Relaxed point defects in Ag2BeSiO4 (Pca21)

Each is one defect in a periodic cell, named by the atoms that it adds and removes. Nearby atoms may have rearranged, and its site needn't be the most stable one. Unless it was free, the lattice is the bulk crystal's, which may come from another functional.

One Si vacancy (Ag32Be16O64Si15, charge -3, atomic moments summing to 0.9 μB), loosely relaxed in r2SCAN:
127
Lattice="0 -9.8231 0 -10.0413 0 0 0 0 -14.4079" pbc="T T T"
Ag -5.119 -9.809 -14.381
Be -7.388 -7.308 -14.26
Be -7.442 -2.683 -14.231
O -0.907 -6.833 -13.767
O -5.918 -7.713 -13.605
O -1.242 -1.812 -13.505
O -3.63 -2.999 -13.418
O -3.285 -7.869 -13.208
O -6.268 -3.306 -13.222
O -8.61 -2.169 -13.205
Ag -7.669 -9.796 -13.014
O -8.385 -6.818 -12.991
Ag -2.439 -4.971 -12.673
Ag -2.397 -0.032 -12.708
Si -9.916 -7.253 -12.572
Si -4.727 -7.467 -12.545
Si -4.934 -2.69 -12.492
Si -0.036 -2.349 -12.537
Ag -7.532 -4.885 -12.358
O -10.013 -8.84 -12.236
O -0.271 -3.932 -12.226
O -5.049 -1.094 -12.208
O -4.652 -5.896 -12.138
O -4.978 -8.406 -11.225
O -0.234 -6.386 -11.226
O -0.05 -1.474 -11.155
O -4.789 -3.486 -11.065
Ag -7.293 -7.63 -10.997
Be -10.01 -9.695 -10.857
Be -0.122 -4.809 -10.864
Ag -7.539 -2.351 -10.929
Be -4.977 -0.181 -10.88
Ag -2.406 -7.303 -10.79
Be -4.898 -5.074 -10.769
Ag -2.487 -2.447 -10.841
O -6.35 -5.503 -10.115
O -8.765 -4.431 -10.081
O -8.648 -9.283 -10.019
O -1.373 -4.319 -9.952
O -3.625 -0.57 -10.028
O -1.235 -9.246 -9.93
O -6.274 -0.605 -9.945
O -3.734 -5.573 -9.742
Si -7.552 -4.986 -9.137
Si -2.479 -9.798 -9.034
Ag -9.948 -7.435 -8.956
Si -7.499 -0.046 -9.027
Ag -5.092 -7.37 -8.901
Si -2.492 -4.914 -8.932
Ag -0.039 -2.52 -8.929
Ag -5.011 -2.419 -8.89
O -3.061 -8.545 -8.175
O -8.039 -6.213 -8.179
O -7.033 -3.742 -8.206
O -6.956 -8.659 -8.063
O -1.792 -6.122 -8.081
O -8.095 -1.273 -8.142
O -1.949 -1.19 -8.06
O -3.035 -3.702 -8.014
Ag -5.202 -4.785 -7.257
Ag -0.006 -0.063 -7.254
Ag -5.116 -9.768 -7.243
Be -2.532 -7.32 -7.226
Ag -10.013 -5.009 -7.234
Be -7.646 -2.565 -7.222
Be -7.56 -7.412 -7.132
Be -2.61 -2.41 -7.145
O -3.817 -6.584 -6.526
O -9.014 -3.094 -6.49
O -3.992 -1.827 -6.514
O -8.877 -7.968 -6.361
O -1.475 -7.876 -6.157
O -6.415 -6.877 -6.103
O -6.581 -2.182 -6.099
O -1.585 -2.869 -5.968
Si -0.077 -7.553 -5.378
Si -4.934 -7.14 -5.448
Si -0.078 -2.632 -5.358
Si -5.117 -2.315 -5.407
Ag -7.722 -0.265 -5.357
Ag -2.476 -0.084 -5.435
Ag -2.479 -4.979 -5.349
O -4.541 -8.703 -5.206
Ag -7.542 -4.842 -5.224
O -10.021 -5.967 -5.022
O -4.82 -3.863 -5.002
O -9.973 -1.047 -5.026
O -4.768 -6.32 -4.051
O -4.957 -1.351 -4.116
O -0.079 -8.413 -4.005
O -9.939 -3.551 -4.048
Be -5.05 -9.566 -3.92
O -6.567 -9.065 -3.762
Ag -2.655 -2.512 -3.676
Ag -2.511 -7.409 -3.594
Be -0.042 -5.088 -3.649
Be -5.004 -4.77 -3.649
Be -0.174 -0.176 -3.618
Ag -7.691 -7.286 -3.537
O -1.755 -0.451 -3.122
O -6.461 -4.451 -2.999
O -1.454 -5.417 -2.873
O -8.83 -5.536 -2.697
O -4.086 -9.179 -2.622
O -3.845 -4.276 -2.578
O -9.265 -0.676 -2.485
Ag -7.163 -0.331 -2.118
Si -2.73 -9.77 -1.903
Si -7.544 -4.916 -1.884
Ag -0.131 -2.541 -1.881
Ag -5.321 -7.475 -1.803
Si -2.538 -4.868 -1.789
Ag -5.207 -2.487 -1.837
Ag -9.816 -7.582 -1.692
O -2.032 -8.551 -1.081
O -6.943 -6.084 -0.904
O -8.073 -3.737 -0.894
O -1.897 -3.633 -0.923
O -3.109 -1.182 -0.911
O -3.006 -6.065 -0.789
O -8.062 -8.513 -0.531
O -6.704 -1.52 -0.529
Ag -9.95 -0.144 -0.325
Ag -5.023 -4.998 -0.078
Ag -9.909 -4.879 -0.085
Be -2.326 -7.349 -0.048
Be -2.505 -2.401 -0.014

One interstitial O atom (Ag32Be16O65Si16, charge -2), loosely relaxed in r2SCAN:
129
Lattice="0 -9.8231 0 -10.0413 0 0 0 0 -14.4079" pbc="T T T"
Be -7.349 -7.456 -14.316
Ag -5.109 -4.881 -14.324
Be -2.563 -2.394 -14.244
O -5.943 -2.627 -14.093
O -0.96 -6.897 -13.834
O -8.709 -1.93 -13.63
O -6.029 -7.96 -13.518
O -3.379 -7.864 -13.342
O -3.681 -3.005 -13.277
O -1.284 -1.83 -13.342
O -8.442 -6.915 -13.196
Ag -2.512 -4.953 -12.655
Si -4.774 -7.539 -12.559
Si -9.947 -7.269 -12.639
Ag -7.588 -5.002 -12.646
Si -9.927 -2.282 -12.6
Ag -2.434 -9.781 -12.548
Si -5.223 -2.71 -12.482
Ag -7.353 -0.327 -12.478
O -9.994 -8.835 -12.224
O -4.807 -5.961 -12.159
O -0.001 -3.862 -12.207
O -6.77 -3.225 -11.999
O -5.129 -1.093 -12.044
O -0.255 -6.368 -11.322
O -4.799 -8.407 -11.184
O -9.801 -1.423 -11.214
O -4.58 -3.556 -11.082
Ag -2.455 -2.54 -11.069
Ag -7.297 -7.362 -10.985
Be -9.754 -9.686 -10.854
Be -0.081 -4.797 -10.866
Ag -2.412 -7.321 -10.783
Be -4.911 -5.073 -10.767
Be -4.763 -0.161 -10.789
Ag -7.666 -2.374 -10.333
O -3.229 -0.505 -10.255
O -8.239 -9.275 -10.209
O -6.346 -5.5 -9.969
O -1.412 -4.368 -10.016
O -8.876 -4.566 -9.857
O -0.81 -9.321 -9.702
O -3.752 -5.617 -9.712
O -5.792 -0.378 -9.519
Si -2.239 -9.816 -9.071
Ag -5 -2.554 -9.067
Si -7.271 -9.778 -8.978
Ag -9.868 -7.329 -9.023
Si -7.575 -5.022 -9.011
Ag -0.205 -2.5 -9.036
Ag -5.151 -7.4 -8.894
Si -2.513 -4.897 -8.945
O -2.921 -8.518 -8.362
O -8.002 -1.256 -8.288
O -8.073 -6.239 -8.027
O -1.825 -6.054 -8.009
O -7.054 -3.798 -8.045
O -3.03 -3.66 -8.009
O -1.922 -1.184 -7.984
O -7.013 -8.632 -7.855
Ag -4.772 -9.744 -7.329
Be -2.498 -7.367 -7.305
Ag -10.012 -4.873 -7.251
Ag -5.068 -4.865 -7.297
Be -7.618 -2.484 -7.256
Ag -9.877 -0.021 -7.283
Be -2.585 -2.391 -7.074
Be -7.59 -7.394 -7
O -3.882 -6.89 -6.528
O -9.001 -2.904 -6.485
O -1.431 -7.951 -6.268
O -3.883 -1.8 -6.282
O -6.536 -1.998 -6.182
O -8.834 -7.942 -6.089
O -6.47 -6.789 -5.948
O -1.542 -2.904 -5.897
Ag -2.524 -5.051 -5.464
Si -4.997 -7.235 -5.386
Ag -7.522 -4.704 -5.385
Si -5.152 -2.297 -5.378
Ag -7.704 -0.166 -5.35
Ag -2.691 -9.67 -5.32
Si -0.175 -7.494 -5.342
Si -0.056 -2.538 -5.327
O -4.984 -3.89 -5.059
O -4.985 -8.815 -4.991
O -0.166 -5.889 -5.04
O -10.021 -0.958 -4.935
O -4.643 -6.345 -4.057
O -9.768 -3.457 -4.008
O -5.21 -1.461 -3.98
O -0.334 -8.288 -3.933
Ag -7.598 -7.297 -3.813
Be -4.934 -4.775 -3.679
Ag -2.626 -2.496 -3.726
Be -5.309 -9.7 -3.635
Be -10.028 -5.043 -3.636
Be -0.349 -0.049 -3.609
Ag -2.534 -7.281 -3.49
Ag -7.555 -2.483 -3.481
O -6.869 -9.322 -3.165
O -1.871 -0.464 -3.104
O -6.349 -4.547 -2.924
O -8.728 -5.609 -2.808
O -1.287 -5.324 -2.713
O -3.695 -4.261 -2.748
O -4.268 -9.32 -2.452
O -9.346 -0.335 -2.434
Si -7.841 -9.786 -1.915
Si -7.5 -5.033 -1.885
Si -2.818 -9.781 -1.849
Ag -5.079 -7.309 -1.757
Si -2.494 -4.794 -1.768
Ag -0.136 -2.42 -1.756
Ag -9.926 -7.347 -1.664
Ag -4.951 -2.5 -1.726
O -7.215 -1.331 -1.353
O -2.097 -8.471 -1.202
O -8.067 -3.803 -0.987
O -6.914 -6.212 -0.916
O -7.991 -8.63 -0.79
O -3.067 -6.003 -0.832
O -1.945 -3.564 -0.847
O -3.046 -1.128 -0.759
Be -7.486 -2.458 -0.19
Ag -0.246 -9.78 -0.1
Be -2.415 -7.316 -0.092
Ag -9.978 -4.786 -0.016
Ag -5.266 -0.21 -0.001

One interstitial O atom (Ag32Be16O65Si16, charge -1, atomic moments summing to 0.9 μB), loosely relaxed in r2SCAN:
129
Lattice="0 -9.8231 0 -10.0413 0 0 0 0 -14.4079" pbc="T T T"
Ag -5.068 -4.94 -14.359
Be -7.36 -7.455 -14.314
Be -2.549 -2.386 -14.236
O -6.003 -2.741 -14.038
O -0.964 -6.895 -13.815
O -8.718 -1.922 -13.632
O -6.036 -7.952 -13.514
O -3.387 -7.854 -13.338
O -3.689 -2.993 -13.262
O -1.299 -1.824 -13.307
O -8.445 -6.932 -13.182
Ag -7.604 -5.005 -12.669
Ag -2.495 -4.991 -12.681
Si -4.781 -7.529 -12.554
Si -9.952 -7.276 -12.622
Si -9.93 -2.286 -12.595
Ag -2.395 -9.738 -12.523
Si -5.196 -2.679 -12.497
Ag -7.395 -0.233 -12.529
O -9.995 -8.847 -12.218
O -4.82 -5.944 -12.164
O -10.03 -3.873 -12.225
O -5.159 -1.067 -12.088
O -6.787 -3.188 -12.047
O -0.247 -6.37 -11.304
O -4.806 -8.396 -11.179
O -9.755 -1.448 -11.203
O -4.693 -3.522 -11.073
Ag -2.495 -2.577 -11.067
Ag -7.303 -7.368 -10.966
Be -0.08 -4.791 -10.871
Be -9.752 -9.703 -10.845
Ag -2.408 -7.322 -10.766
Be -4.935 -5.084 -10.769
Be -4.776 -0.152 -10.804
Ag -7.62 -2.386 -10.318
O -3.245 -0.526 -10.271
O -8.246 -9.278 -10.207
O -6.365 -5.498 -9.991
O -1.417 -4.348 -10.03
O -8.861 -4.523 -9.876
O -0.824 -9.343 -9.712
O -3.759 -5.587 -9.739
O -5.811 -0.404 -9.546
Si -2.256 -0.009 -9.08
Si -7.272 -9.771 -8.977
Ag -9.868 -7.351 -9.014
Si -7.58 -5.016 -9.014
Si -2.514 -4.894 -8.956
Ag -4.959 -2.52 -8.99
Ag -0.203 -2.494 -9.01
Ag -5.132 -7.388 -8.885
O -2.935 -8.529 -8.373
O -8.001 -1.247 -8.284
O -7.039 -3.777 -8.076
O -8.079 -6.224 -8.027
O -1.824 -6.068 -8.047
O -3.034 -3.669 -8.007
O -1.942 -1.196 -7.992
O -6.994 -8.616 -7.87
Ag -4.78 -9.732 -7.31
Be -2.486 -7.378 -7.313
Ag -5.072 -4.868 -7.276
Be -7.62 -2.481 -7.253
Ag -9.886 -0.023 -7.285
Ag -10.032 -4.887 -7.242
Be -2.59 -2.395 -7.07
Be -7.576 -7.384 -7
O -3.847 -6.883 -6.509
O -9.006 -2.919 -6.505
O -1.396 -7.969 -6.3
O -3.892 -1.805 -6.284
O -6.547 -2.003 -6.167
O -8.804 -7.936 -6.073
O -6.444 -6.776 -5.961
O -1.544 -2.908 -5.898
Ag -2.519 -5.055 -5.456
Si -4.977 -7.224 -5.378
Ag -7.526 -4.714 -5.383
Si -5.156 -2.299 -5.37
Ag -7.693 -0.151 -5.356
Ag -2.672 -9.674 -5.318
Si -0.162 -7.504 -5.345
Si -0.051 -2.543 -5.339
O -4.968 -8.805 -4.984
O -0.171 -5.899 -5.04
O -4.989 -3.89 -5.045
O -10.015 -0.963 -4.947
O -4.641 -6.335 -4.041
O -9.753 -3.46 -4.021
O -5.203 -1.46 -3.972
O -0.332 -8.303 -3.936
Ag -7.585 -7.298 -3.816
Be -4.936 -4.764 -3.66
Ag -2.634 -2.504 -3.749
Be -5.29 -9.697 -3.636
Be -10.028 -5.043 -3.646
Be -0.328 -0.065 -3.611
Ag -2.521 -7.286 -3.483
Ag -7.561 -2.469 -3.505
O -6.843 -9.317 -3.151
O -1.845 -0.485 -3.085
O -6.349 -4.518 -2.895
O -8.727 -5.614 -2.817
O -1.294 -5.301 -2.724
O -3.713 -4.238 -2.709
O -4.244 -9.316 -2.452
O -9.306 -0.373 -2.446
Si -7.815 -9.791 -1.909
Si -7.514 -5.025 -1.885
Si -2.801 -9.793 -1.844
Ag -5.113 -7.316 -1.78
Si -2.494 -4.788 -1.763
Ag -0.18 -2.426 -1.789
Ag -9.93 -7.352 -1.677
Ag -4.975 -2.478 -1.693
O -7.159 -1.317 -1.315
O -2.075 -8.497 -1.175
O -8.103 -3.792 -1
O -6.934 -6.196 -0.9
O -7.993 -8.635 -0.785
O -3.053 -6.014 -0.839
O -1.947 -3.571 -0.817
O -3.072 -1.145 -0.759
Be -7.538 -2.46 -0.211
Ag -0.233 -9.786 -0.108
Be -2.41 -7.326 -0.089
Ag -9.987 -4.812 -0.036
Ag -5.237 -0.168 -0.007

One interstitial Ag atom (Ag33Be16O64Si16, charge +1), loosely relaxed in r2SCAN:
129
Lattice="0 -9.8231 0 -10.0413 0 0 0 0 -14.4079" pbc="T T T"
Ag -9.913 -9.72 -14.393
Be -7.533 -7.566 -14.371
Be -7.204 -2.489 -14.399
O -0.654 -2.029 -13.895
O -5.688 -2.917 -13.815
O -3.691 -7.707 -13.558
O -1.264 -6.631 -13.535
O -6.296 -8.132 -13.444
O -8.706 -7.13 -13.33
O -3.052 -2.967 -13.216
O -8.151 -1.988 -13.123
Ag -2.488 -9.753 -12.785
Ag -7.564 -5.058 -12.795
Si -4.541 -2.582 -12.685
Si -9.694 -2.342 -12.659
Si -5.005 -7.533 -12.625
Si -0.085 -7.201 -12.551
Ag -2.528 -5.064 -12.486
Ag -7.475 -9.748 -12.432
O -5.305 -5.966 -12.255
O -4.622 -1.002 -12.281
O -9.744 -3.887 -12.158
O -0.459 -8.734 -12.114
O -0.052 -1.348 -11.406
O -4.784 -3.504 -11.343
Ag -6.895 -2.756 -11.34
O -4.771 -8.376 -11.244
O -0.008 -6.328 -11.176
Ag -7.557 -7.17 -10.855
Be -5.109 -5.047 -10.922
Ag -2.26 -2.181 -10.892
Be -4.819 -0.136 -10.895
Be -0.065 -9.63 -10.821
Ag -2.517 -7.545 -10.785
Be -0.052 -4.76 -10.815
O -1.562 -4.36 -10.246
O -6.24 -0.518 -10.153
O -8.615 -9.191 -10.133
O -6.547 -5.158 -10.093
O -3.888 -5.601 -9.989
O -3.62 -0.592 -9.892
Ag -8.87 -2.155 -9.772
O -1.153 -9.424 -9.625
O -9.044 -4.398 -9.607
Si -7.385 -9.734 -9.164
Si -2.656 -4.927 -9.153
Ag -5.127 -7.278 -9.023
Ag -5.183 -2.408 -8.98
Ag -10.006 -7.351 -8.946
Si -7.631 -4.843 -8.909
Si -2.539 -9.812 -8.841
Ag -0.851 -2.857 -8.42
O -6.824 -8.521 -8.222
O -1.978 -6.09 -8.223
O -3.165 -3.687 -8.206
O -3.117 -8.502 -8.079
O -7.898 -1.065 -8.113
O -7.957 -6.142 -7.989
O -7.066 -3.622 -7.96
O -2.214 -1.139 -7.715
Ag -9.988 -0.132 -7.376
Ag -5.122 -4.868 -7.264
Be -7.517 -7.451 -7.158
Be -2.586 -7.247 -7.207
Ag -5.118 -9.745 -7.133
Ag -0.13 -5.167 -7.133
Be -7.77 -2.398 -7.104
Be -2.92 -2.475 -7.045
O -9.282 -2.889 -6.652
O -8.872 -8.087 -6.465
O -4.355 -2.045 -6.532
O -3.888 -6.652 -6.385
O -1.433 -7.619 -6.103
O -6.478 -7.159 -5.949
O -1.822 -2.994 -5.898
O -6.903 -1.976 -5.803
Ag -2.474 -9.765 -5.467
Ag -7.509 -4.944 -5.455
Si -10.004 -7.537 -5.404
Si -0.284 -2.596 -5.411
Ag -7.585 -9.681 -5.277
Si -4.983 -7.246 -5.311
Ag -2.561 -5.073 -5.287
Si -5.383 -2.355 -5.309
O -0.266 -1.006 -5.073
O -9.611 -5.99 -5.001
O -5.371 -3.953 -4.985
O -4.604 -8.802 -4.948
O -9.912 -3.499 -4.121
O -10.006 -8.416 -4.036
O -4.978 -1.462 -4.008
O -4.945 -6.365 -3.944
Be -9.951 -5.057 -3.676
Ag -2.68 -2.2 -3.691
Be -0.08 -0.169 -3.684
Be -4.976 -9.707 -3.611
Ag -2.493 -7.516 -3.603
Ag -7.535 -7.253 -3.593
Be -5.082 -4.784 -3.611
Ag -7.683 -2.755 -3.573
O -1.362 -5.465 -3.07
O -6.44 -9.286 -2.999
O -3.695 -4.235 -2.951
O -8.78 -0.671 -2.895
O -1.392 -0.514 -2.772
O -6.32 -4.426 -2.6
O -3.842 -9.31 -2.484
O -8.801 -5.428 -2.538
Si -2.478 -4.839 -2.046
Si -7.56 -0.092 -1.978
Ag -10.031 -7.347 -1.806
Ag -9.89 -2.461 -1.808
Si -2.478 -9.774 -1.707
Ag -5.088 -7.396 -1.728
Ag -4.819 -2.462 -1.734
Si -7.497 -4.993 -1.64
O -3.024 -6.039 -1.08
O -1.858 -3.63 -1.149
O -6.953 -1.32 -1.092
O -8.095 -8.733 -0.975
O -1.857 -8.477 -0.922
O -6.97 -6.298 -0.81
O -7.935 -3.82 -0.581
O -2.868 -1.128 -0.643
Ag -5.104 -0.077 -0.15
Be -2.48 -7.222 -0.082
Ag -4.812 -4.998 -0.068
Ag -0.066 -4.847 -0.104
Be -2.146 -2.454 -0.044

One interstitial Be atom (Ag32Be17O64Si16, charge +2), relaxed in r2SCAN:
129
Lattice="0 -9.8231 0 -10.0413 0 0 0 0 -14.4079" pbc="T T T"
Be -7.623 -7.459 -14.391
Be -7.123 -2.512 -14.283
O -0.66 -1.904 -13.879
O -4.028 -7.841 -13.726
O -8.973 -6.885 -13.663
O -5.56 -2.898 -13.692
O -1.537 -6.765 -13.402
O -6.635 -7.975 -13.163
O -8.17 -2.18 -12.959
O -2.884 -3.088 -12.885
Ag -7.485 -5.027 -12.754
Ag -2.42 -9.69 -12.742
Si -5.165 -7.559 -12.581
Si -0.158 -7.194 -12.627
Ag -3.112 -5.54 -12.631
Si -9.765 -2.263 -12.599
Si -4.502 -2.622 -12.479
Ag -7.474 -0.074 -12.544
O -0.287 -8.767 -12.207
O -5.246 -5.961 -12.184
O -0.218 -3.806 -12.217
O -4.417 -1.038 -12.123
Be -1.771 -3.779 -11.947
O -9.981 -6.314 -11.273
O -0.079 -1.381 -11.277
O -4.807 -8.396 -11.231
O -4.874 -3.5 -11.174
Be -0.034 -9.624 -10.836
Ag -7.658 -7.258 -10.848
Be -5.228 -5.033 -10.804
Be -0.078 -4.821 -10.83
Ag -7.216 -2.698 -10.844
Be -4.846 -0.135 -10.79
Ag -2.617 -7.551 -10.705
Ag -2.257 -1.868 -10.583
O -1.774 -4.489 -10.528
O -6.737 -5.19 -10.221
O -6.301 -0.576 -10.198
O -8.668 -9.232 -10.148
O -1.273 -9.235 -9.763
O -4.075 -5.55 -9.769
O -9.144 -4.311 -9.696
O -3.746 -0.451 -9.623
Si -2.7 -4.89 -9.175
Si -7.485 -0.031 -9.201
Si -7.764 -4.866 -8.981
Ag -10.01 -7.384 -8.883
Ag -5.172 -7.376 -8.944
Ag -5.122 -2.407 -8.857
Ag -0.176 -2.456 -8.8
Si -2.488 -9.705 -8.749
O -1.951 -6.038 -8.287
O -2.912 -3.531 -8.343
O -8.054 -1.246 -8.288
O -6.919 -8.646 -8.23
O -8.07 -6.201 -8.106
O -7.091 -3.711 -8.032
O -3.019 -8.467 -7.871
O -1.929 -1.109 -7.808
Ag -5.147 -4.849 -7.323
Be -7.542 -7.47 -7.203
Be -7.732 -2.426 -7.199
Ag -9.895 -0.064 -7.244
Ag -5.148 -9.723 -7.145
Be -2.535 -7.14 -7.133
Ag -0.223 -5.005 -7.129
Be -2.67 -2.449 -7.143
O -4.136 -2.019 -6.583
O -9.146 -2.95 -6.542
O -8.841 -8.058 -6.391
O -3.84 -6.529 -6.351
O -6.425 -7.095 -6.096
O -1.396 -7.474 -6.003
O -6.73 -1.925 -5.997
O -1.694 -2.986 -5.931
Ag -2.41 -9.736 -5.481
Ag -7.48 -4.919 -5.484
Si -4.977 -7.187 -5.353
Si -0.191 -2.599 -5.369
Si -5.242 -2.332 -5.421
Ag -7.533 -9.711 -5.258
Si -9.957 -7.478 -5.328
Ag -2.541 -4.981 -5.221
O -4.593 -8.741 -4.981
O -5.283 -3.916 -5.025
O -0.194 -1.008 -5.012
O -9.531 -5.944 -4.931
O -4.897 -1.439 -4.099
O -9.959 -8.416 -3.988
O -5.033 -6.335 -3.963
O -9.897 -3.47 -4.028
Be -4.909 -9.702 -3.662
Ag -7.6 -2.679 -3.677
Ag -2.616 -2.22 -3.737
Ag -2.516 -7.527 -3.602
Ag -7.493 -7.243 -3.588
Be -9.904 -5.036 -3.614
Be -5.063 -4.752 -3.633
Be -0.014 -0.19 -3.62
O -6.358 -9.33 -2.974
O -1.321 -5.478 -2.992
O -3.662 -4.253 -2.91
O -8.688 -0.693 -2.844
O -1.29 -0.594 -2.658
O -6.298 -4.361 -2.619
O -3.751 -9.375 -2.548
O -8.77 -5.396 -2.469
Si -2.473 -4.889 -1.987
Si -7.479 -0.087 -1.927
Ag -5.106 -7.474 -1.787
Ag -0.083 -7.404 -1.823
Ag -9.797 -2.527 -1.753
Ag -4.849 -2.381 -1.831
Si -2.472 -0.069 -1.678
Si -7.446 -4.955 -1.631
O -3.072 -6.126 -1.091
O -8.027 -8.673 -1
O -1.872 -3.745 -0.98
O -6.901 -1.263 -0.929
O -1.931 -8.619 -0.798
O -6.889 -6.258 -0.8
O -2.935 -1.275 -0.65
O -7.821 -3.807 -0.516
Ag -4.885 -4.885 -0.269
Ag -0.041 -4.953 -0.203
Ag -9.809 -9.705 -0.067
Be -2.625 -7.358 -0.104
Be -2.101 -2.48 -0.015
Ag -5.085 -0.091 -0.007

One interstitial Si atom (Ag32Be16O64Si17, charge +4), loosely relaxed in r2SCAN:
129
Lattice="0 -9.8231 0 -10.0413 0 0 0 0 -14.4079" pbc="T T T"
Be -2.477 -2.339 -14.38
Ag -0.059 -9.593 -14.324
O -3.753 -7.957 -13.517
Si -8.851 -4.309 -13.522
O -6.108 -3.147 -13.45
O -8.653 -2.571 -13.529
O -1.169 -1.735 -13.522
O -1.306 -6.821 -13.438
O -8.882 -5.989 -13.314
O -6.416 -7.751 -13.222
O -3.467 -2.854 -13.222
Ag -2.562 -4.944 -12.631
Si -10.002 -2.21 -12.595
Ag -2.551 -9.767 -12.476
Si -4.954 -7.479 -12.515
Si -0.014 -6.985 -12.47
Si -4.89 -2.566 -12.487
Ag -7.416 -0.032 -12.498
O -0.015 -3.904 -12.31
O -9.599 -8.52 -12.245
O -4.838 -5.881 -12.179
O -5.122 -0.975 -12.228
Ag -6.99 -4.858 -12.103
O -9.615 -1.267 -11.385
O -4.907 -8.346 -11.142
O -0.177 -6.251 -11.057
O -4.928 -3.43 -11.107
Be -9.898 -9.535 -10.895
Ag -2.488 -2.503 -10.799
Be -5.031 -0.105 -10.809
Ag -7.399 -7.449 -10.729
Ag -2.497 -7.372 -10.693
Be -4.758 -5.015 -10.741
Be -9.968 -4.755 -10.687
Ag -7.453 -2.373 -10.603
O -1.383 -9.433 -10.319
O -8.434 -4.456 -10.24
O -3.376 -5.369 -10.057
O -6.439 -0.421 -10.039
O -6.073 -5.503 -9.881
O -3.753 -0.64 -9.936
O -8.804 -9.101 -9.785
O -1.068 -4.131 -9.779
Si -2.463 -0.031 -9.128
Si -7.376 -4.95 -9.044
Si -7.561 -9.764 -8.945
Ag -4.96 -7.361 -8.863
Si -2.329 -4.815 -8.942
Ag -9.922 -2.386 -8.87
Ag -0.112 -7.455 -8.839
Ag -5.038 -2.374 -8.849
O -2.863 -8.553 -8.237
O -8.006 -6.159 -8.187
O -6.953 -3.668 -8.131
O -8.087 -1.225 -8.096
O -1.891 -1.214 -8.147
O -6.917 -8.62 -7.975
O -1.838 -6.068 -8.007
O -3.008 -3.654 -8.049
Ag -5.001 -9.727 -7.279
Be -7.621 -7.378 -7.167
Be -2.562 -7.334 -7.178
Ag -9.948 -5.041 -7.202
Ag -5.002 -4.798 -7.245
Be -7.607 -2.494 -7.169
Be -2.559 -2.382 -7.16
Ag -0.177 -0.069 -7.144
O -9.019 -7.951 -6.524
O -3.994 -6.826 -6.545
O -3.927 -1.795 -6.458
O -8.94 -3.12 -6.449
O -6.623 -6.878 -5.967
O -1.532 -2.845 -5.957
O -6.571 -2.007 -6.019
O -1.586 -7.794 -5.921
Ag -7.587 -9.794 -5.484
Ag -2.579 -4.933 -5.457
Si -0.059 -7.534 -5.37
Si -5.115 -7.207 -5.403
Ag -7.57 -4.845 -5.422
Si -0.023 -2.639 -5.354
Si -5.089 -2.282 -5.394
Ag -2.624 -0.008 -5.393
O -5.013 -8.785 -5.013
O -9.918 -5.978 -4.95
O -4.947 -3.864 -5.032
O -9.817 -1.075 -4.992
O -9.807 -8.474 -4.059
O -4.869 -6.302 -4.062
O -9.87 -3.519 -3.986
O -4.903 -1.416 -4.024
Ag -7.564 -7.505 -3.788
Ag -2.622 -7.339 -3.753
Ag -2.609 -2.437 -3.791
Be -5.098 -9.683 -3.662
Be -0.082 -5.068 -3.653
Be -5.121 -4.756 -3.688
Ag -7.585 -2.449 -3.72
Be -0.001 -0.208 -3.658
O -1.604 -5.295 -3.017
O -6.635 -4.509 -2.957
O -1.502 -0.453 -3.011
O -6.55 -9.441 -2.884
O -3.885 -9.185 -2.651
O -4.027 -4.231 -2.597
O -9.05 -5.601 -2.452
O -8.961 -0.714 -2.493
Ag -0.153 -7.627 -1.99
Si -2.573 -9.779 -1.885
Ag -5.007 -7.412 -1.888
Si -7.591 -5.207 -1.869
Si -2.698 -4.814 -1.903
Ag -0.261 -2.446 -1.864
Ag -5.058 -2.369 -1.84
Si -7.608 -0.162 -1.781
O -6.868 -6.436 -1.098
O -1.938 -8.564 -0.966
O -2.012 -3.617 -0.957
O -3.058 -6.071 -0.911
O -6.935 -1.4 -0.914
O -3.044 -1.174 -0.908
O -7.997 -8.805 -0.701
Ag -0.482 -5.255 -0.626
O -7.931 -4.157 -0.561
Be -7.186 -7.611 -0.14
Ag -4.984 -4.966 -0.092
Ag -4.997 -0.015 -0.067
Be -2.547 -7.375 -0.016
Be -7.241 -2.603 -0.012
